Relaxed point defects in Bi2CdO4 (I41/amd)

Each is one defect in a periodic cell, named by the atoms that it adds and removes. Nearby atoms may have rearranged, and its site needn't be the most stable one. Unless it was free, the lattice is the bulk crystal's, which may come from another functional.

Cd in place of one O atom (Bi32Cd17O63, charge -1, atomic moments summing to 0.6 μB), loosely relaxed in r2SCAN:
112
Lattice="-7.2884 -7.2884 -4.6655 7.2884 -7.2884 4.6655 -14.5768 0 9.331" pbc="T T T"
O -7.32 -7.616 -2.509
O -5.761 -5.135 -1.328
Bi -2.413 -8.669 -1.184
O -4.546 -8.599 -1.231
O -2.319 -6.558 -1.154
O -3.336 -3.694 -0.686
Bi -5.341 -10.824 -0.182
Cd -8.744 -7.242 -0.088
Cd -5.828 -7.222 -0.067
Bi -5.217 -3.665 0.213
O -3.398 -10.784 0.546
O -2.331 -13.738 1
O -12.332 -8.058 1.086
O -2.194 -8.024 1.072
Bi -12.222 -5.941 1.113
Bi -2.287 -5.909 1.09
O -5.724 -12.425 1.212
O -4.32 -1.417 1.25
Bi -2.146 -1.266 1.16
O -8.829 -9.333 1.344
O -5.798 -9.333 1.311
O -10.119 -5.863 1.254
O -4.391 -5.884 1.263
Bi 0.009 -12.831 1.837
Bi 0.057 -8.898 2.045
Cd -7.286 -6.102 2.043
Cd -3.637 -12.448 2.294
Cd -3.601 -9.261 2.329
Cd -10.965 -9.3 2.357
Bi -7.225 -12.973 2.669
O 0.171 -6.966 2.803
Bi -7.309 -8.991 2.872
O -14.724 -7.034 2.879
O -1.532 -12.408 3.317
O -11.888 -5.934 3.409
Bi 4.972 -5.898 3.438
O -2.615 -5.817 3.413
O 2.858 -5.848 3.447
O -2.744 -1.356 3.434
O -4.929 -13.843 3.529
O -13.088 -9.387 3.52
O 1.578 -9.352 3.512
O -1.465 -9.311 3.512
O 5.098 -8.005 3.512
Bi -4.878 -1.373 3.452
O -9.73 -8.008 3.696
O -4.778 -7.952 3.661
Bi -4.727 -5.805 3.738
Bi -9.793 -5.838 3.785
O -10.686 -10.874 4.126
O -3.874 -10.88 4.061
Bi -12.628 -3.686 4.388
Bi -1.874 -3.587 4.516
Cd -16.278 -7.326 4.685
Cd -13.092 -7.329 4.682
Cd -1.479 -7.275 4.678
Cd 1.682 -7.294 4.706
Bi -1.957 -10.945 4.876
Bi -12.597 -10.938 4.951
O -10.691 -3.833 5.165
O -3.832 -3.685 5.232
O -19.606 -6.468 5.662
Bi -9.686 -8.712 5.809
Bi -4.879 -8.671 5.779
Bi -19.739 -8.574 5.83
O -16.158 -5.165 5.795
O -12.995 -2.137 5.846
O -9.592 -0.845 5.781
Bi -9.531 -13.309 5.897
O -11.664 -13.217 5.859
O -17.576 -8.707 5.91
O -11.794 -8.734 5.949
O -2.77 -8.706 5.929
O -9.628 -6.57 5.909
O -4.921 -6.535 5.883
O -13.085 -5.201 5.862
O -1.496 -5.162 5.936
O -14.677 -7.583 6.354
O 0.077 -7.551 6.371
Bi -7.337 -1.649 6.731
Bi -7.287 -5.729 6.769
Cd -18.233 -5.232 6.916
Cd -10.972 -2.101 7.009
Cd -11.039 -5.316 7.099
Cd -3.563 -5.214 7.114
Bi -14.651 -5.714 7.266
O -7.266 -7.591 7.672
Bi -12.328 -13.23 8.077
O -10.212 -13.214 8.083
O -4.359 -8.766 8.101
O -10.215 -8.667 8.118
O -5.724 -5.164 8.142
Bi -12.314 -8.706 8.245
Bi -2.254 -8.695 8.17
O -8.806 -5.187 8.205
O -8.868 -2.136 8.177
O -12.402 -0.759 8.197
O -12.493 -6.59 8.273
O -2.182 -6.585 8.269
O -11.254 -3.676 8.667
Bi -9.336 -10.913 9.017
Cd -8.904 -7.283 9.346
Cd -5.647 -7.33 9.306
Bi -9.401 -3.656 9.614
O -11.242 -10.877 9.84
O -8.811 -9.404 10.462
O -12.274 -8.086 10.461
O -10.253 -5.904 10.547
Bi -12.401 -5.985 10.592
O -7.257 -7.017 11.04
Cd -10.876 -9.352 11.671
Bi -7.281 -8.9 11.923

Cd in place of one O atom (Bi32Cd17O63, charge -3, atomic moments summing to 0.7 μB), loosely relaxed in r2SCAN:
112
Lattice="-7.2884 -7.2884 -4.6655 7.2884 -7.2884 4.6655 -14.5768 0 9.331" pbc="T T T"
O -7.228 -7.384 -3.208
O -5.597 -5.127 -1.566
O -4.589 -8.445 -1.332
O -10.108 -8.485 -1.206
Bi -2.473 -8.801 -1.117
O -2.111 -6.641 -1.104
O -3.37 -3.579 -0.724
Bi -5.54 -10.709 -0.403
O -3.488 -10.835 -0.213
Cd -5.902 -7.06 -0.107
Cd -8.686 -7.2 0.003
Bi -5.271 -3.561 0.128
O -3.092 -13.815 1.023
O -5.905 -12.223 1.108
O -5.69 -9.216 1.13
O -12.237 -8.193 1.14
O -2.442 -8.171 1.089
O -8.704 -9.374 1.153
Bi -2.272 -6.051 1.172
O -4.486 -5.902 1.185
Bi -2.249 -1.171 1.179
O -10.152 -6.098 1.317
O -4.391 -1.775 1.286
Bi -12.409 -6.043 1.432
Bi 0.309 -12.578 1.465
Bi 0.048 -8.864 1.938
O -0.018 -6.786 2.049
Cd -4.07 -12.352 2.442
Cd -3.601 -9.537 2.4
Cd -10.867 -9.409 2.361
Cd 3.739 -9.215 2.398
O -7.239 -6.985 2.582
Bi -7.192 -9.059 2.707
O -14.435 -6.997 2.686
Cd -1.621 -11.556 3.233
O 2.628 -5.968 3.336
Bi -5.045 -6.116 3.445
O -2.848 -6.033 3.38
O -5.28 -13.904 3.527
O -1.32 -9.228 3.494
O 1.588 -9.156 3.458
Bi -9.461 -6.161 3.539
O -11.663 -6.116 3.513
O -13.057 -9.426 3.574
O -16.105 -9.299 3.555
O 5.109 -7.895 3.6
Bi 4.727 -5.741 3.588
O -9.473 -8.284 3.683
O -4.92 -8.249 3.652
Bi -4.912 -1.45 3.652
O -10.654 -11.033 3.976
Bi -12.516 -3.684 4.407
Bi -2.026 -3.63 4.391
Cd -1.716 -7.374 4.704
Cd -12.937 -7.422 4.752
Cd -16.354 -7.339 4.821
Cd 1.85 -7.302 4.911
Bi -12.491 -11.011 4.964
O -3.939 -3.497 5.131
O -10.604 -3.554 5.213
O -18.874 -6.601 5.553
Bi -19.672 -8.549 5.746
Bi -9.407 -13.243 5.83
O -9.531 -6.643 5.814
O -5.001 -6.545 5.771
O -1.688 -5.154 5.847
O -9.538 -0.779 5.817
O -11.524 -13.133 5.851
Bi -2.297 -11.058 5.918
O -17.516 -8.998 5.93
O -11.594 -8.901 5.948
Bi -9.479 -8.742 5.945
O -12.931 -5.229 5.871
O -16.058 -5.094 5.861
O -13.083 -2.164 5.86
O -2.904 -8.765 5.984
Bi -5.072 -8.725 5.995
O -4.365 -11.024 6.243
O -14.601 -7.574 6.248
O 0.003 -7.482 6.156
Bi -7.268 -5.746 6.713
Bi -7.268 -1.692 6.766
Cd -10.916 -5.318 7.02
Cd -3.66 -5.346 7.027
Cd -10.976 -2.055 7.022
Cd -18.012 -5.232 7.065
Bi -0.093 -5.715 7.244
Bi -14.504 -5.77 7.281
O -7.272 -7.638 7.561
O -9.918 -13.191 8.01
O -10.088 -8.6 8.138
O -8.819 -5.224 8.127
O -12.377 -0.667 8.136
Bi -12.05 -13.092 8.201
O -4.421 -8.635 8.19
O -12.401 -6.669 8.169
O -2.131 -6.627 8.208
O -5.771 -5.245 8.182
Bi -12.184 -8.81 8.263
Bi -2.321 -8.762 8.337
O -11.169 -3.68 8.617
Bi -9.139 -10.865 9.061
Cd -5.675 -7.265 9.399
Cd -8.922 -7.184 9.412
O -11.164 -10.918 9.523
Bi -9.334 -3.647 9.614
O -12.15 -8.071 10.382
Bi -12.432 -5.956 10.466
O -8.872 -9.362 10.568
O -10.244 -5.76 10.626
O -7.269 -6.964 10.963
Bi -7.272 -8.774 11.981

Cd in place of one Bi atom (Bi31Cd17O64, charge -1), relaxed in r2SCAN:
112
Lattice="-7.2884 -7.2884 -4.6655 7.2884 -7.2884 4.6655 -14.5768 0 9.331" pbc="T T T"
Cd -3.648 -5.226 -2.327
O -7.208 -7.555 -1.783
O -4.403 -8.671 -1.219
Bi -2.291 -8.641 -1.171
O -5.759 -5.156 -1.181
O -2.258 -6.534 -1.1
O -3.365 -3.669 -0.595
Bi -5.258 -10.942 -0.263
Cd -8.871 -7.293 -0.028
Cd -5.694 -7.27 0.001
Bi -5.245 -3.623 0.299
O -3.373 -10.934 0.618
O -12.477 -8.058 1.036
O -2.318 -13.866 1.109
O -5.767 -12.489 1.14
O -2.243 -8.056 1.095
Bi -12.357 -5.934 1.119
O -8.861 -9.416 1.194
O -5.769 -9.401 1.166
O -10.231 -5.948 1.218
O -4.406 -5.893 1.234
Bi -2.293 -5.94 1.168
Bi -2.281 -1.414 1.219
O -4.406 -1.537 1.294
O -7.319 -7.013 1.706
Bi 0.013 -12.946 2.056
Bi 0.034 -8.893 2.081
Cd -10.992 -9.324 2.25
Cd -3.638 -9.312 2.336
Cd -3.65 -12.496 2.356
Bi -7.265 -12.951 2.626
Bi -7.312 -8.895 2.594
O -14.615 -7.028 2.938
O 0.031 -6.998 2.92
O -2.87 -5.939 3.412
O 2.875 -5.931 3.448
O -2.644 -1.481 3.38
O -1.546 -12.468 3.494
O -13.028 -9.391 3.473
O -1.499 -9.383 3.522
O 1.573 -9.362 3.522
O -9.595 -8.066 3.542
O 5.071 -8.051 3.515
Bi -9.609 -5.953 3.468
Bi 4.988 -5.96 3.527
O -11.699 -5.882 3.482
Bi -4.973 -5.917 3.528
Cd -4.809 -1.156 3.496
O -5.121 -13.567 3.62
O -5.047 -8.035 3.557
O -10.656 -10.916 4.069
O -3.907 -10.829 4.104
Bi -12.531 -3.658 4.398
Bi -2.016 -3.626 4.375
Cd -16.186 -7.307 4.664
Cd -13.002 -7.288 4.656
Cd -1.545 -7.259 4.684
Cd 1.627 -7.327 4.746
Bi -12.549 -10.934 4.913
Bi -2.016 -10.917 4.94
O -3.925 -3.673 5.215
O -10.648 -3.654 5.28
O -9.522 -6.543 5.748
Bi -9.581 -13.232 5.832
Bi -9.603 -8.655 5.794
Bi -4.962 -8.66 5.803
O -19.606 -6.503 5.755
O -5.017 -6.537 5.76
O -16.127 -5.194 5.832
O -13.048 -5.187 5.843
O -1.546 -5.195 5.833
O -13.022 -2.105 5.832
O -9.547 -0.766 5.771
O -11.696 -13.19 5.897
O -17.476 -8.68 5.912
O -11.712 -8.673 5.898
O -2.849 -8.666 5.903
Bi -19.596 -8.614 5.861
O -14.586 -7.577 6.414
O 0.002 -7.566 6.442
Bi -7.288 -5.695 6.726
Bi -7.295 -1.618 6.704
Cd -10.929 -5.258 6.991
Cd -3.617 -5.219 6.979
Cd -10.938 -2.065 7.009
Bi -14.584 -5.682 7.27
O -7.279 -7.581 7.594
Bi -12.293 -13.23 8.15
O -10.182 -13.191 8.097
O -10.165 -8.683 8.079
O -4.389 -8.709 8.084
O -5.734 -5.192 8.149
Bi -12.276 -8.646 8.165
Bi -2.276 -8.632 8.159
O -12.325 -6.534 8.24
O -8.831 -5.201 8.164
O -8.843 -2.122 8.17
O -12.332 -0.763 8.245
O -2.281 -6.527 8.254
O -11.226 -3.668 8.745
Bi -9.318 -10.944 9.053
Cd -8.879 -7.295 9.333
Cd -5.676 -7.306 9.314
Bi -9.334 -3.656 9.6
O -11.211 -10.922 9.911
O -12.31 -8.064 10.427
O -8.816 -9.404 10.479
Bi -12.282 -5.952 10.518
O -10.171 -5.904 10.578
O -7.265 -7.012 11.051
Cd -10.912 -9.344 11.668
Bi -7.288 -8.899 11.927

Bi in place of one O atom (Bi33Cd16O63, charge +1), loosely relaxed in r2SCAN:
112
Lattice="-7.2884 -7.2884 -4.6655 7.2884 -7.2884 4.6655 -14.5768 0 9.331" pbc="T T T"
O -7.323 -7.584 -1.954
O -4.42 -8.812 -1.325
O -5.734 -5.151 -1.309
Bi -2.302 -8.644 -1.212
O -2.444 -6.536 -1.146
O -3.378 -3.646 -0.596
Cd -8.991 -7.354 -0.332
Cd -5.65 -7.333 -0.308
Bi -5.294 -10.887 -0.239
Bi -5.311 -3.594 0.178
O -3.394 -10.839 0.604
O -2.245 -13.859 1.032
Bi -2.277 -1.413 1.029
O -12.238 -8.095 1.057
O -2.322 -7.997 1.052
Bi -12.025 -5.996 1.124
Bi -2.539 -5.901 1.096
O -5.722 -12.442 1.22
O -8.882 -9.275 1.202
O -5.794 -9.258 1.15
O -4.401 -1.4 1.17
O -9.874 -5.988 1.33
O -4.681 -5.949 1.334
Bi -7.302 -6.017 1.695
Bi -0.009 -12.941 1.92
Bi -0.003 -8.803 2.01
Cd -3.597 -12.453 2.245
Cd -3.697 -9.236 2.332
Cd -10.913 -9.296 2.397
Bi -7.216 -12.987 2.673
Bi -7.317 -8.881 2.682
O -14.661 -7.031 2.901
O 0.085 -6.931 2.903
O -2.874 -1.629 3.334
O -1.558 -12.405 3.354
O 1.529 -9.356 3.425
O -11.79 -5.981 3.441
O -2.758 -5.874 3.446
O 2.9 -5.827 3.449
Bi -4.988 -1.379 3.408
O -4.77 -13.87 3.54
O -13.039 -9.379 3.532
O -1.546 -9.276 3.457
O 5.017 -8.053 3.488
Bi 5.016 -5.935 3.452
O -9.575 -8.017 3.728
O -4.97 -7.97 3.696
Bi -9.735 -5.835 3.902
Bi -4.817 -5.787 3.9
O -10.651 -10.876 4.142
O -3.906 -10.878 4.111
Bi -12.612 -3.699 4.396
Bi -1.922 -3.645 4.47
Cd -16.211 -7.305 4.651
Cd -13.078 -7.329 4.709
Cd -1.498 -7.258 4.699
Cd 1.631 -7.242 4.656
Bi -1.962 -10.845 4.849
Bi -12.565 -10.93 4.965
O -10.693 -3.859 5.239
O -3.849 -3.803 5.276
Bi -19.595 -8.712 5.708
O -19.672 -6.584 5.681
Bi -4.914 -8.738 5.814
O -16.162 -5.188 5.792
O -12.99 -2.162 5.847
O -9.527 -0.848 5.776
Bi -9.516 -13.308 5.903
O -11.648 -13.238 5.863
O -17.479 -8.702 5.855
Bi -9.651 -8.749 5.863
O -2.791 -8.706 5.913
O -13.104 -5.227 5.856
O -1.465 -5.186 5.945
O -11.767 -8.727 5.951
O -9.649 -6.606 5.963
O -4.893 -6.595 5.955
O -14.686 -7.592 6.445
O 0.11 -7.585 6.446
Bi -7.282 -1.641 6.734
Bi -7.278 -5.738 6.813
Cd -18.278 -5.23 6.87
Cd -10.905 -2.135 6.977
Cd -11.03 -5.28 7.138
Cd -3.546 -5.226 7.158
Bi -14.558 -1.651 7.247
Bi -14.659 -5.684 7.272
O -7.263 -7.611 7.689
Bi -12.33 -13.269 8.071
O -10.206 -13.207 8.09
O -4.33 -8.802 8.133
O -8.816 -2.166 8.15
Bi -12.343 -8.666 8.223
O -10.237 -8.68 8.153
Bi -2.225 -8.695 8.169
O -8.823 -5.206 8.204
O -5.727 -5.173 8.177
O -12.305 -0.807 8.162
O -2.153 -6.588 8.272
O -12.47 -6.542 8.275
O -11.216 -3.639 8.773
Bi -9.344 -10.929 9.021
Cd -5.631 -7.35 9.32
Cd -8.889 -7.313 9.359
Bi -9.309 -3.657 9.626
O -11.243 -10.904 9.873
O -8.799 -9.421 10.467
O -12.33 -8.028 10.457
Bi -12.334 -5.916 10.552
O -10.202 -5.906 10.558
O -7.244 -7.036 11.086
Cd -10.929 -9.358 11.61

Bi in place of one O atom (Bi33Cd16O63, charge +3), loosely relaxed in r2SCAN:
112
Lattice="-7.2884 -7.2884 -4.6655 7.2884 -7.2884 4.6655 -14.5768 0 9.331" pbc="T T T"
O -5.438 -6.925 -3.248
O -4.315 -9.224 -1.441
Bi -2.153 -8.636 -1.376
O -5.614 -4.914 -1.295
O -11.516 -6.743 -1.064
O -2.933 -6.658 -1.12
O -7.383 -6.999 -0.78
Cd -9.476 -7.669 -0.454
Cd -5.151 -7.409 -0.52
O -3.299 -3.401 -0.368
Bi -5.264 -10.95 -0.241
Bi -5.3 -3.461 0.232
O -3.428 -10.861 0.737
Bi -2.311 -1.628 0.922
O -5.759 -9.19 1.016
O -2.156 -7.947 1.027
Bi -2.601 -5.878 1.011
O -8.93 -9.307 1.104
O -12.335 -8.024 1.067
Bi -11.899 -5.957 1.051
O -1.892 -14.036 1.219
O -9.707 -6.089 1.213
Bi -7.431 -5.994 1.163
O -4.733 -6.033 1.25
O -5.704 -12.572 1.313
Bi -14.556 -8.857 2.015
Bi -0.036 -8.718 2.022
Bi -0.034 -12.874 2.127
Cd -3.48 -12.59 2.101
Cd -10.955 -9.365 2.306
Cd -3.665 -9.192 2.254
Bi -7.302 -8.824 2.474
Bi -7.256 -12.895 2.755
O 0.08 -6.844 2.945
O -14.63 -7.018 3.002
O -2.983 -2.123 3.154
O -1.618 -11.964 3.288
O -11.634 -5.864 3.342
Bi -5.145 -1.37 3.29
O -13.006 -9.401 3.445
Bi 5.17 -6.009 3.399
O -2.912 -5.761 3.368
O 1.511 -9.236 3.503
O -1.63 -9.072 3.484
O 4.982 -8.095 3.487
O 3.041 -5.758 3.464
O -9.612 -8.05 3.646
O -5.016 -7.978 3.603
Bi -4.958 -5.832 3.79
Bi -9.619 -5.897 3.898
O -10.673 -10.845 4.3
O -3.984 -10.622 4.441
Bi -12.538 -3.66 4.361
Bi -1.963 -3.734 4.393
Cd -16.223 -7.257 4.6
Cd -12.975 -7.274 4.554
Cd -1.575 -7.117 4.595
Cd 1.648 -7.136 4.598
Bi -12.652 -10.89 4.943
Bi -1.962 -10.595 4.906
O -10.659 -3.9 5.271
O -3.824 -3.847 5.36
Bi -19.541 -8.967 5.653
Bi -9.757 -8.851 5.747
Bi -4.896 -8.781 5.731
O -17.442 -8.645 5.805
O 2.892 -8.484 5.84
O -4.992 -6.569 5.843
O -13.138 -5.322 5.765
O -16.185 -5.223 5.816
O -9.52 -0.761 5.813
O -11.781 -13.284 5.913
Bi -9.625 -13.222 5.931
O -11.874 -8.661 5.914
O -9.66 -6.667 5.9
O -1.414 -5.342 5.94
O -12.965 -2.165 5.865
O -2.775 -8.483 5.955
Cd -18.397 -5.357 6.658
O -14.878 -7.615 6.758
Bi -7.233 -5.774 6.8
O 0.25 -7.645 7.041
Cd -10.844 -2.153 6.961
Cd -10.981 -5.301 7.1
Cd -3.609 -5.271 7.108
Bi -14.599 -5.617 7.255
Bi -14.563 -1.736 7.261
O -7.239 -7.619 7.742
Bi -12.493 -13.38 7.987
O -10.323 -13.151 8.123
O -4.302 -8.892 8.137
O -10.301 -8.776 8.099
O -8.786 -2.206 8.101
Bi -12.403 -8.617 8.197
Bi -2.184 -8.602 8.175
O -8.827 -5.244 8.175
O -5.702 -5.178 8.165
O -12.225 -0.872 8.225
O -12.445 -6.484 8.263
O -2.257 -6.493 8.339
O -11.169 -3.678 8.833
Bi -9.382 -10.95 9.021
Cd -8.933 -7.385 9.249
Cd -5.61 -7.418 9.285
Bi -9.217 -3.685 9.583
O -11.243 -10.893 9.958
O -8.749 -9.372 10.415
O -12.35 -7.982 10.448
O -10.074 -5.988 10.579
Bi -12.221 -5.874 10.554
O -7.167 -7.015 11.366
Cd -10.982 -9.351 11.601

Bi in place of one O atom (Bi33Cd16O63, charge +5), loosely relaxed in r2SCAN:
112
Lattice="-7.2884 -7.2884 -4.6655 7.2884 -7.2884 4.6655 -14.5768 0 9.331" pbc="T T T"
Bi -6.806 -5.551 -2.503
O -4.53 -8.493 -1.302
O -7.33 -7.148 -1.327
O -5.198 -5.029 -1.194
Bi -2.424 -8.611 -1.135
O -2.191 -6.482 -0.92
Bi -5.559 -10.772 -0.334
O -3.472 -10.839 -0.192
Cd -9.084 -7.463 0.037
Cd -5.714 -7.233 0.215
Bi -5.252 -3.65 0.402
O -3.179 -3.29 0.465
O -10.358 -5.684 0.635
O -5.91 -12.321 1.117
O -9.116 -9.577 1.13
O -12.187 -8.161 1.074
Bi -2.427 -1.385 1.12
O -2.198 -13.061 1.222
O -5.743 -9.301 1.239
O -2.601 -8.281 1.179
Bi -12.461 -6.06 1.278
Bi -1.978 -10.93 1.353
Bi -2.426 -6.134 1.368
O -4.561 -5.717 1.368
O -7.692 -7.152 1.802
Bi 0.47 -8.948 2.115
Cd -4.124 -13.05 2.315
Cd -10.943 -9.402 2.467
Bi -7.484 -9.079 2.645
Cd -4.08 -8.813 2.806
O -14.369 -7.025 2.792
O -3.329 -10.976 3.032
O -0.262 -7.329 3.161
O -11.469 -6.046 3.285
O 2.697 -5.796 3.276
O -0.586 -11.036 3.364
O -3.28 -6.627 3.431
Bi -9.344 -6.086 3.436
Bi 4.82 -5.807 3.386
O -2.993 -1.568 3.434
Bi -5.122 -1.446 3.531
O -12.975 -9.434 3.558
O -16.023 -9.348 3.565
O 1.97 -9.287 3.551
O -5.548 -13.907 3.721
O -9.465 -8.176 3.653
O 4.932 -7.916 3.654
Bi -5.192 -5.786 3.759
O -5.879 -8.016 3.892
O -10.613 -11.015 4.091
Bi -2.202 -3.704 4.289
Bi -12.443 -3.576 4.399
Cd -12.809 -7.279 4.625
Cd 1.447 -7.126 4.642
Cd -16.009 -7.302 4.693
O -4.237 -3.904 4.694
Bi -2.147 -11.009 4.897
Cd -1.822 -7.378 4.893
Bi -12.47 -10.96 5.028
O -3.311 -9.119 5.16
O -10.504 -3.409 5.175
O -9.344 -6.466 5.678
Bi -19.521 -8.679 5.791
O -19.58 -6.545 5.795
O -15.916 -5.203 5.798
O -12.8 -5.153 5.803
O -1.862 -5.237 5.82
O -12.981 -2.093 5.843
O -11.572 -13.164 5.944
Bi -9.452 -13.204 5.907
O -17.425 -8.664 5.891
O -11.526 -8.64 5.887
Bi -9.39 -8.604 5.94
O -4.952 -6.554 5.881
O -9.47 -0.786 5.872
Bi -5.327 -8.623 6.021
O 2.902 -7.955 6.112
O -0.161 -7.522 6.343
O -14.336 -7.543 6.371
Bi -7.22 -5.585 6.745
Bi -7.2 -1.706 6.769
Cd -17.943 -5.37 6.898
Cd -10.764 -5.186 6.934
Cd -10.894 -2.042 7.097
Bi -14.364 -5.652 7.237
Cd -3.649 -5.369 7.208
Bi -0.236 -5.65 7.262
O -7.22 -7.563 7.448
Bi -12.245 -8.583 7.995
O -10.107 -8.656 8.132
O -4.301 -8.577 8.084
Bi -12.183 -13.184 8.154
O -10.065 -13.203 8.158
O -12.16 -6.488 8.153
O -8.787 -5.166 8.153
O -12.286 -0.715 8.222
O -5.753 -5.21 8.293
O -2.137 -6.609 8.37
Bi -2.249 -8.772 8.494
O -11.149 -3.632 8.783
Bi -9.224 -10.901 9.091
Cd -8.799 -7.251 9.315
Cd -5.622 -7.258 9.388
Bi -9.243 -3.625 9.634
O -11.061 -10.948 10.064
Bi -12.275 -5.77 10.329
O -12.439 -7.926 10.416
O -8.752 -9.342 10.521
O -10.19 -5.896 10.489
O -7.225 -6.956 11.013
Cd -10.799 -9.162 11.521
Bi -7.212 -8.808 11.946

Bi in place of one O atom (Bi33Cd16O63, charge -1), loosely relaxed in r2SCAN:
112
Lattice="-7.2884 -7.2884 -4.6655 7.2884 -7.2884 4.6655 -14.5768 0 9.331" pbc="T T T"
O -7.291 -7.561 -1.957
O -4.412 -8.664 -1.219
Bi -2.272 -8.676 -1.248
O -2.25 -6.583 -1.169
O -5.67 -5.153 -1.195
O -3.209 -3.668 -0.71
Bi -5.255 -10.867 -0.226
Cd -8.981 -7.205 -0.022
Cd -5.553 -7.206 -0.023
Bi -5.043 -3.67 0.27
O -3.349 -10.85 0.585
O -12.483 -8.113 1.041
O -2.003 -8.093 1.04
O -2.18 -13.73 1.059
Bi -12.495 -5.99 1.135
Bi -1.997 -5.971 1.142
O -5.73 -12.421 1.199
O -5.739 -9.299 1.215
O -4.085 -5.884 1.24
O -10.413 -5.84 1.225
O -4.254 -1.352 1.233
Bi -2.126 -1.255 1.213
O -8.8 -9.285 1.287
Bi 0.026 -12.884 2.029
Bi 0.124 -9.004 2.079
Bi -7.264 -6.09 2.051
Cd -3.63 -12.479 2.303
Cd -11.03 -9.331 2.305
Cd -3.511 -9.261 2.274
Bi -7.218 -13.014 2.651
Bi -7.24 -8.908 2.723
O -14.8 -7.077 2.783
O 0.245 -7.043 2.775
O -12.102 -5.936 3.347
O -2.408 -5.854 3.366
Bi 5.04 -5.921 3.414
Bi -4.935 -1.388 3.417
O -4.966 -13.868 3.498
O -1.562 -12.434 3.451
O -13.156 -9.408 3.51
O 2.914 -5.834 3.451
O -2.8 -1.405 3.451
O -1.417 -9.356 3.557
O 1.652 -9.392 3.566
O -9.87 -8.009 3.638
O 5.08 -8.022 3.568
O -4.668 -7.947 3.619
Bi -9.936 -5.856 3.634
Bi -4.597 -5.805 3.601
O -3.922 -10.832 3.974
O -10.724 -10.9 4.093
Bi -12.691 -3.662 4.406
Bi -1.853 -3.595 4.518
Cd -16.275 -7.332 4.644
Cd -13.141 -7.366 4.668
Cd -1.443 -7.328 4.693
Cd 1.711 -7.291 4.669
Bi -12.623 -10.967 4.93
Bi -2.079 -10.927 4.929
O -10.778 -3.734 5.225
O -3.785 -3.65 5.288
Bi -9.714 -8.703 5.745
Bi -4.914 -8.633 5.737
O -19.645 -6.502 5.738
O -5.016 -6.523 5.837
O -16.139 -5.189 5.776
O -9.669 -0.867 5.779
Bi -9.573 -13.337 5.898
O -11.72 -13.234 5.891
O -17.558 -8.71 5.881
O -11.819 -8.727 5.931
O -2.813 -8.664 5.937
Bi -19.685 -8.603 5.878
O -9.604 -6.587 5.857
O -13.089 -5.223 5.859
O -13.066 -2.097 5.852
O -1.498 -5.169 5.95
O -14.703 -7.613 6.367
O 0.121 -7.581 6.36
Bi -7.313 -5.76 6.723
Bi -7.401 -1.724 6.703
Cd -18.193 -5.251 6.934
Cd -11.032 -5.33 7.05
Cd -11.033 -2.137 7.029
Cd -3.597 -5.262 7.081
Bi -14.649 -5.721 7.263
Bi -14.613 -1.627 7.288
O -7.302 -7.603 7.673
Bi -12.364 -13.255 8.106
O -10.244 -13.222 8.091
O -4.435 -8.77 8.08
O -10.225 -8.737 8.086
O -5.762 -5.195 8.138
Bi -12.322 -8.733 8.213
Bi -2.339 -8.733 8.202
O -8.854 -5.201 8.163
O -8.922 -2.156 8.179
O -12.469 -6.617 8.261
O -2.209 -6.618 8.265
O -12.414 -0.789 8.254
O -11.292 -3.725 8.716
Bi -9.351 -10.927 9.006
Cd -8.922 -7.322 9.307
Cd -5.698 -7.327 9.316
Bi -9.41 -3.701 9.598
O -11.238 -10.924 9.863
O -12.262 -8.132 10.439
O -8.821 -9.399 10.451
Bi -12.374 -6.028 10.574
O -10.22 -5.974 10.556
O -7.312 -7.002 11.132
Cd -10.855 -9.36 11.663
